Relaxed structures from a DFT study of Re at the (10-12)[1-210] symmetric tilt grain boundary in hcp Ru

They can include metastable forms and reference structures, such as a clean host or a free molecule. Learned potentials proposed many of the starting structures, and made any amorphous part.

A periodic cell (ReRu127), relaxed in r2SCAN with the first 24 atoms held:
128
Lattice="5.4082 6.3328 0 -5.4082 6.3328 0 0 0 25.3881" pbc="T T T"
Ru 0 1.257 0
Ru -2.704 3.847 0
Ru 0 3.847 0
Ru 2.704 3.847 0
Ru -2.704 7.59 0
Ru 0 7.59 0
Ru 2.704 7.59 0
Ru 0 10.18 0
Ru -4.056 5.699 1.309
Ru -1.352 5.699 1.309
Ru 1.352 5.699 1.309
Ru 4.056 5.699 1.309
Ru -1.352 2.967 1.952
Ru 1.352 2.968 1.952
Ru -1.352 9.3 1.952
Ru 1.352 9.3 1.952
Ru -1.352 2.967 23.436
Ru 1.352 2.968 23.436
Ru -1.352 9.3 23.436
Ru 1.352 9.3 23.436
Ru -4.056 5.699 24.079
Ru -1.352 5.699 24.079
Ru 1.352 5.699 24.079
Ru 4.056 5.699 24.079
Ru 0.002 0.973 2.917
Ru -2.704 7.304 2.919
Ru -0.001 7.305 2.917
Ru 2.705 7.305 2.918
Ru -2.703 4.723 3.445
Ru 0.001 4.724 3.444
Ru 2.705 4.723 3.442
Ru 0.001 11.057 3.444
Ru -1.353 2.732 4.53
Ru 1.352 2.732 4.53
Ru -1.352 9.065 4.53
Ru 1.353 9.064 4.53
Ru -4.056 6.474 5.024
Ru -1.351 6.475 5.024
Ru 1.354 6.477 5.022
Ru 4.056 6.478 5.022
Ru -2.703 4.463 6.074
Ru 0.002 4.463 6.074
Ru 2.705 4.463 6.074
Ru 0 10.795 6.074
Ru 0.001 1.866 6.615
Ru -2.703 8.196 6.619
Ru 0.002 8.198 6.615
Ru 2.705 8.192 6.622
Ru -4.055 6.183 7.668
Ru -1.35 6.183 7.668
Ru 1.352 6.175 7.672
Ru 4.059 6.175 7.672
Ru -1.346 3.593 8.16
Ru 1.359 3.587 8.161
Ru -1.355 9.92 8.161
Ru 1.351 9.926 8.16
Ru 0.002 1.6 9.251
Ru -2.702 7.932 9.254
Ru 0.002 7.933 9.251
Ru 2.706 7.937 9.258
Ru -2.702 5.35 9.778
Ru -0.008 5.356 9.775
Re 2.706 5.358 9.777
Ru 0.012 11.689 9.775
Ru -1.347 3.352 10.743
Ru 1.355 3.36 10.743
Ru -1.353 9.692 10.744
Ru 1.35 9.686 10.742
Ru -4.056 6.951 11.391
Ru -1.346 6.952 11.391
Ru 1.346 6.955 11.387
Ru 4.068 6.957 11.386
Ru 0.005 2.48 12.702
Ru -2.7 5.066 12.696
Ru 0.001 5.066 12.707
Ru 2.708 5.054 12.675
Ru -2.701 8.803 12.693
Ru 0.003 8.813 12.702
Ru 2.707 8.809 12.694
Ru 0.006 11.399 12.707
Ru -4.055 6.958 14.007
Ru -1.349 6.959 14.007
Ru 1.357 6.957 14.007
Ru 4.056 6.957 14.007
Ru -1.351 3.357 14.647
Ru 1.358 3.359 14.646
Ru -1.354 9.692 14.645
Ru 1.356 9.69 14.648
Ru -2.702 5.352 15.618
Ru 0.002 5.353 15.617
Ru 2.706 5.357 15.624
Ru 0.002 11.685 15.617
Ru 0.001 1.602 16.139
Ru -2.702 7.934 16.138
Ru 0.002 7.935 16.139
Ru 2.706 7.933 16.139
Ru -1.351 3.591 17.226
Ru 1.353 3.592 17.227
Ru -1.351 9.925 17.227
Ru 1.353 9.924 17.226
Ru -4.055 6.184 17.72
Ru -1.35 6.184 17.72
Ru 1.353 6.184 17.721
Ru 4.059 6.184 17.721
Ru 0.001 1.862 18.772
Ru -2.703 8.195 18.772
Ru 0.001 8.195 18.772
Ru 2.706 8.196 18.773
Ru -2.703 4.462 19.313
Ru 0 4.463 19.313
Ru 2.705 4.462 19.313
Ru 0.001 10.796 19.313
Ru -4.055 6.474 20.364
Ru -1.351 6.474 20.364
Ru 1.353 6.473 20.364
Ru 4.057 6.474 20.364
Ru -1.351 2.733 20.858
Ru 1.353 2.733 20.857
Ru -1.351 9.066 20.857
Ru 1.353 9.066 20.858
Ru -2.703 4.724 21.947
Ru 0.001 4.724 21.946
Ru 2.705 4.724 21.946
Ru 0 11.057 21.946
Ru 0 0.972 22.467
Ru -2.704 7.305 22.467
Ru 0 7.305 22.467
Ru 2.704 7.305 22.467

A periodic cell (ReRu127), relaxed in r2SCAN with the first 24 atoms held:
128
Lattice="5.4082 6.3328 0 -5.4082 6.3328 0 0 0 25.3881" pbc="T T T"
Ru 0 1.257 0
Ru -2.704 3.847 0
Ru 0 3.847 0
Ru 2.704 3.847 0
Ru -2.704 7.59 0
Ru 0 7.59 0
Ru 2.704 7.59 0
Ru 0 10.18 0
Ru -4.056 5.699 1.309
Ru -1.352 5.699 1.309
Ru 1.352 5.699 1.309
Ru 4.056 5.699 1.309
Ru -1.352 2.967 1.952
Ru 1.352 2.968 1.952
Ru -1.352 9.3 1.952
Ru 1.352 9.3 1.952
Ru -1.352 2.967 23.436
Ru 1.352 2.968 23.436
Ru -1.352 9.3 23.436
Ru 1.352 9.3 23.436
Ru -4.056 5.699 24.079
Ru -1.352 5.699 24.079
Ru 1.352 5.699 24.079
Ru 4.056 5.699 24.079
Ru 0 0.971 2.919
Ru -2.704 7.305 2.917
Ru 0.001 7.304 2.919
Ru 2.704 7.303 2.921
Ru -2.704 4.725 3.444
Ru 0.001 4.724 3.441
Ru 2.705 4.725 3.444
Ru 0 11.057 3.441
Ru -1.353 2.732 4.531
Ru 1.348 2.737 4.53
Ru -1.348 9.07 4.53
Ru 1.352 9.065 4.531
Ru -4.055 6.478 5.023
Ru -1.352 6.478 5.023
Ru 1.354 6.473 5.025
Ru 4.056 6.474 5.025
Ru -2.703 4.464 6.075
Ru 0.001 4.46 6.066
Ru 2.705 4.458 6.077
Ru 0.001 10.793 6.067
Ru 0.001 1.865 6.616
Ru -2.703 8.189 6.623
Ru 0.002 8.198 6.617
Ru 2.705 8.197 6.62
Ru -4.063 6.184 7.668
Ru -1.343 6.184 7.668
Ru 1.353 6.188 7.668
Ru 4.058 6.188 7.668
Ru -1.349 3.593 8.165
Ru 1.35 3.593 8.166
Ru -1.346 9.925 8.166
Ru 1.353 9.926 8.165
Ru 0 1.596 9.247
Ru 0.005 7.928 9.248
Re -2.702 7.935 9.254
Ru 2.706 7.934 9.254
Ru -2.702 5.352 9.769
Ru 0.001 5.35 9.774
Ru 2.706 5.358 9.774
Ru 0.002 11.683 9.774
Ru -1.349 3.355 10.747
Ru 1.351 9.688 10.747
Ru 1.36 3.36 10.751
Ru -1.357 9.693 10.752
Ru -4.058 6.967 11.383
Ru -1.344 6.967 11.383
Ru 1.353 6.957 11.387
Ru 4.061 6.956 11.387
Ru 0.002 2.477 12.698
Ru -2.7 5.071 12.674
Ru 0.002 5.063 12.71
Ru 2.708 5.059 12.694
Ru -2.701 8.806 12.706
Ru 0.005 8.81 12.698
Ru 2.707 8.81 12.697
Ru 0.007 11.396 12.711
Ru -4.052 6.956 14.008
Ru -1.351 6.956 14.008
Ru 1.355 6.957 14.007
Ru 4.058 6.957 14.007
Ru -1.35 3.358 14.648
Ru 1.353 3.359 14.649
Ru -1.349 9.692 14.649
Ru 1.354 9.691 14.649
Ru -2.702 5.352 15.62
Ru 0.002 5.353 15.619
Ru 2.706 5.353 15.618
Ru 0.002 11.686 15.619
Ru 0.001 1.602 16.139
Ru -2.702 7.933 16.141
Ru 0.003 7.934 16.139
Ru 2.706 7.933 16.139
Ru -1.351 3.592 17.227
Ru 1.353 3.591 17.227
Ru -1.351 9.924 17.227
Ru 1.353 9.924 17.227
Ru -4.055 6.184 17.721
Ru -1.351 6.184 17.721
Ru 1.354 6.184 17.721
Ru 4.058 6.184 17.721
Ru 0.001 1.862 18.772
Ru -2.703 8.195 18.773
Ru 0.001 8.195 18.772
Ru 2.706 8.195 18.773
Ru -2.703 4.462 19.313
Ru 0.001 4.463 19.313
Ru 2.705 4.462 19.313
Ru 0.001 10.795 19.313
Ru -4.055 6.473 20.364
Ru -1.351 6.474 20.365
Ru 1.353 6.473 20.364
Ru 4.057 6.474 20.364
Ru -1.351 2.733 20.858
Ru 1.353 2.733 20.858
Ru -1.351 9.066 20.858
Ru 1.353 9.065 20.858
Ru -2.703 4.724 21.946
Ru 0.001 4.724 21.946
Ru 2.705 4.724 21.946
Ru 0.001 11.057 21.946
Ru 0.001 0.972 22.468
Ru -2.704 7.305 22.468
Ru 0 7.305 22.468
Ru 2.704 7.305 22.468

A periodic cell (ReRu127), relaxed in r2SCAN with the first 24 atoms held:
128
Lattice="5.4082 6.3328 0 -5.4082 6.3328 0 0 0 25.3881" pbc="T T T"
Ru 0 1.257 0
Ru -2.704 3.847 0
Ru 0 3.847 0
Ru 2.704 3.847 0
Ru -2.704 7.59 0
Ru 0 7.59 0
Ru 2.704 7.59 0
Ru 0 10.18 0
Ru -4.056 5.699 1.309
Ru -1.352 5.699 1.309
Ru 1.352 5.699 1.309
Ru 4.056 5.699 1.309
Ru -1.352 2.967 1.952
Ru 1.352 2.968 1.952
Ru -1.352 9.3 1.952
Ru 1.352 9.3 1.952
Ru -1.352 2.967 23.436
Ru 1.352 2.968 23.436
Ru -1.352 9.3 23.436
Ru 1.352 9.3 23.436
Ru -4.056 5.699 24.079
Ru -1.352 5.699 24.079
Ru 1.352 5.699 24.079
Ru 4.056 5.699 24.079
Ru 0.001 0.972 2.919
Ru -2.704 7.305 2.919
Ru 0.001 7.304 2.919
Ru 2.704 7.304 2.919
Ru -2.704 4.724 3.443
Ru 0 4.724 3.443
Ru 2.705 4.724 3.443
Ru 0 11.057 3.443
Ru -1.352 2.732 4.53
Ru 1.352 2.733 4.529
Ru -1.352 9.065 4.53
Ru 1.352 9.065 4.529
Ru -4.055 6.475 5.024
Ru -1.351 6.474 5.022
Ru 1.353 6.475 5.024
Ru 4.057 6.474 5.025
Ru -2.702 4.462 6.074
Ru 0 4.462 6.074
Ru 2.707 4.462 6.074
Ru 0 10.795 6.074
Ru 0.001 1.863 6.616
Ru -2.702 8.199 6.617
Ru 0.001 8.199 6.617
Ru 2.705 8.196 6.616
Ru -4.054 6.183 7.667
Ru -1.351 6.182 7.667
Ru 1.353 6.183 7.667
Ru 4.058 6.183 7.668
Ru -1.35 3.594 8.164
Ru 1.357 3.592 8.155
Ru -1.35 9.921 8.165
Ru 1.352 9.925 8.155
Ru 0.003 1.603 9.247
Ru 2.705 7.936 9.247
Ru -2.702 7.931 9.253
Ru 0.002 7.932 9.253
Ru -2.7 5.348 9.776
Ru -0.001 5.348 9.776
Ru 2.702 5.356 9.77
Ru 0.005 11.689 9.77
Ru -1.351 3.346 10.747
Ru 1.353 3.357 10.739
Ru -1.35 9.697 10.747
Ru 1.354 9.69 10.739
Re -1.349 6.949 11.383
Ru -4.06 6.965 11.386
Ru 1.362 6.966 11.386
Ru 4.059 6.962 11.381
Ru 0.013 2.48 12.699
Ru -2.708 5.076 12.69
Ru 0.012 5.076 12.689
Ru 2.713 5.071 12.692
Ru -2.711 8.811 12.694
Ru 0.014 8.811 12.694
Ru 2.698 8.813 12.699
Ru -0.001 11.403 12.692
Ru -4.053 6.954 14.005
Ru -1.35 6.958 14.006
Ru 1.353 6.955 14.005
Ru 4.058 6.96 14.003
Ru -1.35 3.36 14.645
Ru -1.35 9.684 14.644
Ru 1.355 3.356 14.659
Ru 1.353 9.689 14.659
Ru -2.701 5.353 15.618
Ru 0.001 5.354 15.618
Ru 2.71 5.351 15.617
Ru -0.002 11.684 15.617
Ru 0.001 1.601 16.138
Ru -2.706 7.937 16.139
Ru 0.005 7.937 16.139
Ru 2.707 7.933 16.138
Ru -1.351 3.592 17.226
Ru 1.353 3.59 17.231
Ru -1.351 9.927 17.228
Ru 1.353 9.923 17.231
Ru -4.055 6.183 17.721
Ru -1.35 6.184 17.722
Ru 1.354 6.183 17.721
Ru 4.058 6.182 17.72
Ru 0.001 1.862 18.772
Ru -2.703 8.195 18.773
Ru 0.002 8.195 18.773
Ru 2.706 8.195 18.773
Ru -2.703 4.463 19.312
Ru 0 4.463 19.313
Ru 2.705 4.462 19.313
Ru 0.001 10.795 19.313
Ru -4.056 6.473 20.364
Ru -1.351 6.473 20.365
Ru 1.353 6.473 20.364
Ru 4.057 6.473 20.365
Ru -1.351 2.733 20.859
Ru 1.353 2.733 20.858
Ru -1.351 9.065 20.858
Ru 1.353 9.066 20.858
Ru -2.703 4.724 21.946
Ru 0.001 4.724 21.946
Ru 2.705 4.724 21.946
Ru 0.001 11.056 21.946
Ru 0 0.972 22.468
Ru -2.704 7.304 22.467
Ru 0 7.304 22.467
Ru 2.704 7.305 22.468

A periodic cell (ReRu127), relaxed in r2SCAN with the first 24 atoms held:
128
Lattice="5.4082 6.3328 0 -5.4082 6.3328 0 0 0 25.3881" pbc="T T T"
Ru 0 1.257 0
Ru -2.704 3.847 0
Ru 0 3.847 0
Ru 2.704 3.847 0
Ru -2.704 7.59 0
Ru 0 7.59 0
Ru 2.704 7.59 0
Ru 0 10.18 0
Ru -4.056 5.699 1.309
Ru -1.352 5.699 1.309
Ru 1.352 5.699 1.309
Ru 4.056 5.699 1.309
Ru -1.352 2.967 1.952
Ru 1.352 2.968 1.952
Ru -1.352 9.3 1.952
Ru 1.352 9.3 1.952
Ru -1.352 2.967 23.436
Ru 1.352 2.968 23.436
Ru -1.352 9.3 23.436
Ru 1.352 9.3 23.436
Ru -4.056 5.699 24.079
Ru -1.352 5.699 24.079
Ru 1.352 5.699 24.079
Ru 4.056 5.699 24.079
Ru 0.001 0.97 2.92
Ru -2.703 7.304 2.92
Ru 0 7.304 2.92
Ru 2.704 7.303 2.92
Ru -2.703 4.722 3.444
Ru 0 4.722 3.444
Ru 2.705 4.723 3.443
Ru 0.001 11.056 3.444
Ru -1.352 2.729 4.532
Ru 1.352 2.73 4.53
Ru -1.352 9.063 4.529
Ru 1.352 9.063 4.531
Ru -4.056 6.473 5.021
Ru -1.351 6.473 5.026
Ru 1.353 6.474 5.021
Ru 4.057 6.473 5.024
Ru -2.703 4.459 6.075
Ru 0.001 4.459 6.075
Ru 2.701 4.465 6.074
Ru 0.006 10.798 6.074
Ru 0.001 1.859 6.62
Ru -2.702 8.195 6.618
Ru 0.001 8.195 6.618
Ru 2.705 8.192 6.62
Ru -4.058 6.175 7.66
Ru -1.351 6.181 7.669
Ru 1.356 6.175 7.66
Ru 4.058 6.177 7.673
Ru -1.35 3.591 8.164
Ru 1.354 3.588 8.16
Ru -1.35 9.919 8.165
Ru 1.354 9.921 8.16
Ru 0.001 1.601 9.248
Ru 2.707 7.934 9.247
Ru -2.709 7.932 9.253
Ru 0.009 7.932 9.254
Ru 2.7 5.346 9.787
Ru -2.706 5.351 9.773
Ru 0.006 5.351 9.773
Ru 0.007 11.679 9.787
Ru 1.345 3.345 10.74
Ru -1.351 3.355 10.749
Re -1.351 9.686 10.746
Ru 1.362 9.678 10.74
Ru -1.349 6.946 11.374
Ru -4.053 6.961 11.385
Ru 1.355 6.962 11.385
Ru 4.059 6.965 11.381
Ru 0.008 2.475 12.701
Ru -2.7 5.062 12.704
Ru 0.005 5.063 12.704
Ru 2.713 5.066 12.678
Ru -2.7 8.806 12.703
Ru 0.002 8.806 12.703
Ru 2.703 8.808 12.701
Ru 0 11.399 12.677
Ru -4.058 6.955 14.011
Ru -1.349 6.959 13.997
Ru 1.359 6.955 14.011
Ru 4.059 6.952 14.002
Ru -1.35 3.363 14.647
Ru 1.352 3.365 14.649
Ru -1.35 9.696 14.649
Ru 1.357 9.698 14.649
Ru -2.701 5.356 15.619
Ru 0.001 5.356 15.62
Ru 2.707 5.359 15.621
Ru 0.001 11.691 15.622
Ru 0.002 1.604 16.138
Ru -2.702 7.936 16.137
Ru 0.002 7.936 16.137
Ru 2.706 7.937 16.138
Ru -1.351 3.594 17.226
Ru 1.353 3.594 17.228
Ru -1.351 9.924 17.227
Ru 1.353 9.927 17.228
Ru -4.055 6.186 17.721
Ru -1.35 6.187 17.721
Ru 1.354 6.186 17.721
Ru 4.058 6.186 17.723
Ru 0.001 1.864 18.772
Ru -2.702 8.197 18.771
Ru 0.001 8.197 18.771
Ru 2.706 8.197 18.772
Ru -2.703 4.464 19.313
Ru 0.001 4.464 19.313
Ru 2.705 4.464 19.313
Ru 0.001 10.797 19.313
Ru -4.055 6.475 20.365
Ru -1.351 6.475 20.364
Ru 1.353 6.475 20.365
Ru 4.057 6.475 20.365
Ru -1.351 2.734 20.857
Ru 1.353 2.734 20.857
Ru -1.351 9.067 20.858
Ru 1.353 9.067 20.858
Ru -2.703 4.724 21.946
Ru 0.001 4.724 21.946
Ru 2.705 4.724 21.946
Ru 0.001 11.057 21.946
Ru 0.001 0.972 22.468
Ru -2.704 7.305 22.467
Ru 0.001 7.305 22.467
Ru 2.704 7.305 22.468

A periodic cell (ReRu127), relaxed in r2SCAN with the first 24 atoms held:
128
Lattice="5.4082 6.3328 0 -5.4082 6.3328 0 0 0 25.3881" pbc="T T T"
Ru 0 1.257 0
Ru -2.704 3.847 0
Ru 0 3.847 0
Ru 2.704 3.847 0
Ru -2.704 7.59 0
Ru 0 7.59 0
Ru 2.704 7.59 0
Ru 0 10.18 0
Ru -4.056 5.699 1.309
Ru -1.352 5.699 1.309
Ru 1.352 5.699 1.309
Ru 4.056 5.699 1.309
Ru -1.352 2.967 1.952
Ru 1.352 2.968 1.952
Ru -1.352 9.3 1.952
Ru 1.352 9.3 1.952
Ru -1.352 2.967 23.436
Ru 1.352 2.968 23.436
Ru -1.352 9.3 23.436
Ru 1.352 9.3 23.436
Ru -4.056 5.699 24.079
Ru -1.352 5.699 24.079
Ru 1.352 5.699 24.079
Ru 4.056 5.699 24.079
Ru 0 0.972 2.919
Ru -2.704 7.305 2.919
Ru 0 7.305 2.919
Ru 2.705 7.304 2.92
Ru -2.704 4.724 3.444
Ru 0 4.724 3.444
Ru 2.705 4.724 3.444
Ru 0.001 11.057 3.444
Ru -1.352 2.732 4.532
Ru 1.352 2.732 4.531
Ru -1.352 9.065 4.531
Ru 1.351 9.065 4.532
Ru -4.055 6.475 5.025
Ru -1.352 6.475 5.025
Ru 1.353 6.475 5.024
Ru 4.057 6.475 5.024
Ru -2.703 4.461 6.076
Ru 0.002 4.462 6.076
Ru 2.705 4.462 6.075
Ru 0.001 10.794 6.075
Ru 0.001 1.863 6.619
Ru -2.703 8.196 6.62
Ru 0.001 8.196 6.619
Ru 2.705 8.195 6.619
Ru -4.054 6.182 7.669
Ru -1.351 6.182 7.669
Ru 1.352 6.183 7.668
Ru 4.06 6.183 7.668
Ru -1.35 3.591 8.164
Ru 1.355 3.592 8.165
Ru -1.351 9.925 8.165
Ru 1.355 9.924 8.164
Ru 0.001 1.599 9.244
Ru 0.003 7.932 9.244
Ru -2.702 7.933 9.251
Ru 2.706 7.93 9.254
Ru 2.706 5.347 9.779
Ru -2.702 5.353 9.774
Ru 0.002 5.353 9.77
Ru 0.002 11.686 9.77
Ru -1.35 3.359 10.745
Ru 1.35 3.36 10.747
Ru -1.347 9.693 10.747
Ru 1.353 9.692 10.745
Ru -4.055 6.953 11.383
Ru -1.347 6.953 11.383
Ru 1.355 6.959 11.379
Ru 4.059 6.959 11.379
Ru 0.004 2.467 12.695
Ru -2.7 5.056 12.691
Ru 0.019 5.051 12.692
Re 2.709 5.067 12.693
Ru -2.701 8.804 12.695
Ru 0.003 8.8 12.694
Ru 2.708 8.804 12.694
Ru -0.01 11.384 12.691
Ru -4.056 6.951 14.004
Ru -1.347 6.951 14.004
Ru 1.354 6.957 14.008
Ru 4.059 6.957 14.008
Ru -1.349 3.361 14.643
Ru 1.35 3.361 14.641
Ru -1.345 9.694 14.642
Ru 1.354 9.693 14.643
Ru 2.706 5.347 15.611
Ru -2.702 5.354 15.617
Ru 0.002 5.354 15.62
Ru 0.003 11.687 15.62
Ru 0.001 1.599 16.142
Ru -2.702 7.934 16.134
Ru 0.003 7.932 16.142
Ru 2.706 7.931 16.132
Ru -1.351 3.591 17.224
Ru 1.354 3.592 17.223
Ru -1.352 9.925 17.223
Ru 1.353 9.924 17.224
Ru -4.054 6.184 17.719
Ru -1.351 6.184 17.719
Ru 1.352 6.185 17.721
Ru 4.059 6.185 17.721
Ru 0.002 1.863 18.77
Ru -2.703 8.196 18.769
Ru 0.002 8.196 18.77
Ru 2.706 8.195 18.77
Ru -2.703 4.461 19.311
Ru 0.001 4.462 19.311
Ru 2.705 4.463 19.312
Ru 0.001 10.795 19.311
Ru -4.055 6.473 20.363
Ru -1.352 6.473 20.363
Ru 1.353 6.474 20.363
Ru 4.057 6.474 20.363
Ru -1.351 2.732 20.856
Ru 1.353 2.733 20.856
Ru -1.351 9.066 20.857
Ru 1.353 9.065 20.856
Ru -2.703 4.724 21.945
Ru 0.001 4.724 21.945
Ru 2.705 4.724 21.945
Ru 0.001 11.057 21.945
Ru 0.001 0.972 22.467
Ru -2.704 7.305 22.468
Ru 0 7.305 22.467
Ru 2.704 7.304 22.466

A periodic cell (ReRu127), relaxed in r2SCAN with the first 24 atoms held:
128
Lattice="5.4082 6.3328 0 -5.4082 6.3328 0 0 0 25.3881" pbc="T T T"
Ru 0 1.257 0
Ru -2.704 3.847 0
Ru 0 3.847 0
Ru 2.704 3.847 0
Ru -2.704 7.59 0
Ru 0 7.59 0
Ru 2.704 7.59 0
Ru 0 10.18 0
Ru -4.056 5.699 1.309
Ru -1.352 5.699 1.309
Ru 1.352 5.699 1.309
Ru 4.056 5.699 1.309
Ru -1.352 2.967 1.952
Ru 1.352 2.968 1.952
Ru -1.352 9.3 1.952
Ru 1.352 9.3 1.952
Ru -1.352 2.967 23.436
Ru 1.352 2.968 23.436
Ru -1.352 9.3 23.436
Ru 1.352 9.3 23.436
Ru -4.056 5.699 24.079
Ru -1.352 5.699 24.079
Ru 1.352 5.699 24.079
Ru 4.056 5.699 24.079
Ru 0 0.972 2.919
Ru -2.704 7.305 2.918
Ru 0.001 7.305 2.919
Ru 2.704 7.305 2.918
Ru -2.704 4.725 3.441
Ru 0 4.724 3.442
Ru 2.705 4.724 3.442
Ru 0.001 11.057 3.442
Ru -1.352 2.732 4.53
Ru 1.351 2.733 4.53
Ru -1.352 9.065 4.53
Ru 1.352 9.065 4.53
Ru -4.055 6.476 5.023
Ru -1.352 6.476 5.023
Ru 1.353 6.474 5.023
Ru 4.056 6.474 5.023
Ru -2.703 4.462 6.072
Ru 0 4.463 6.071
Ru 2.705 4.462 6.073
Ru 0.002 10.795 6.071
Ru 0.002 1.862 6.616
Ru -2.703 8.195 6.615
Ru 0.001 8.195 6.616
Ru 2.705 8.196 6.618
Ru -4.053 6.183 7.666
Ru -1.352 6.183 7.666
Ru 1.354 6.183 7.665
Ru 4.057 6.183 7.665
Ru -1.35 3.59 8.158
Ru 1.356 3.594 8.16
Ru -1.351 9.927 8.16
Ru 1.354 9.923 8.158
Ru 0.002 1.6 9.247
Ru -2.702 7.937 9.245
Ru 0.002 7.933 9.246
Ru 2.706 7.932 9.248
Ru 2.706 5.35 9.768
Ru -2.702 5.355 9.772
Ru 0.003 5.355 9.765
Ru 0 11.688 9.765
Ru -1.35 3.359 10.736
Ru 1.346 3.354 10.748
Ru -1.344 9.686 10.748
Ru 1.352 9.692 10.736
Ru -4.054 6.957 11.384
Ru -1.349 6.957 11.384
Ru 1.35 6.956 11.38
Ru 4.064 6.957 11.38
Ru -0.027 2.474 12.695
Ru -2.7 5.068 12.692
Ru 0.003 5.061 12.691
Ru 2.708 5.066 12.691
Re -2.701 8.812 12.695
Ru 0.033 8.806 12.695
Ru 2.707 8.808 12.695
Ru 0.006 11.393 12.691
Ru -4.055 6.955 14.003
Ru -1.349 6.955 14.003
Ru 1.349 6.954 14.006
Ru 4.063 6.954 14.006
Ru 1.347 3.356 14.64
Ru -1.343 9.688 14.64
Ru -1.349 3.362 14.652
Ru 1.353 9.695 14.652
Ru -2.702 5.356 15.618
Ru 0.004 5.356 15.626
Ru 2.706 5.352 15.623
Ru 0 11.689 15.626
Ru 0.002 1.601 16.139
Ru -2.702 7.938 16.141
Ru 0.002 7.934 16.139
Ru 2.706 7.934 16.138
Ru -1.351 3.591 17.23
Ru 1.355 3.594 17.228
Ru -1.352 9.927 17.228
Ru 1.353 9.924 17.23
Ru -4.053 6.185 17.723
Ru -1.352 6.185 17.722
Ru 1.354 6.185 17.723
Ru 4.057 6.185 17.723
Ru 0.002 1.863 18.773
Ru -2.703 8.195 18.774
Ru 0.001 8.196 18.773
Ru 2.706 8.196 18.771
Ru -2.703 4.462 19.314
Ru 0 4.464 19.316
Ru 2.705 4.463 19.314
Ru 0.002 10.797 19.316
Ru -4.055 6.474 20.365
Ru -1.352 6.475 20.365
Ru 1.354 6.473 20.365
Ru 4.056 6.473 20.365
Ru -1.351 2.733 20.858
Ru 1.353 2.733 20.858
Ru -1.351 9.066 20.858
Ru 1.353 9.066 20.858
Ru -2.703 4.725 21.948
Ru 0.001 4.724 21.947
Ru 2.705 4.724 21.947
Ru 0.001 11.057 21.947
Ru 0 0.972 22.468
Ru -2.704 7.305 22.468
Ru 0.001 7.305 22.468
Ru 2.704 7.305 22.468
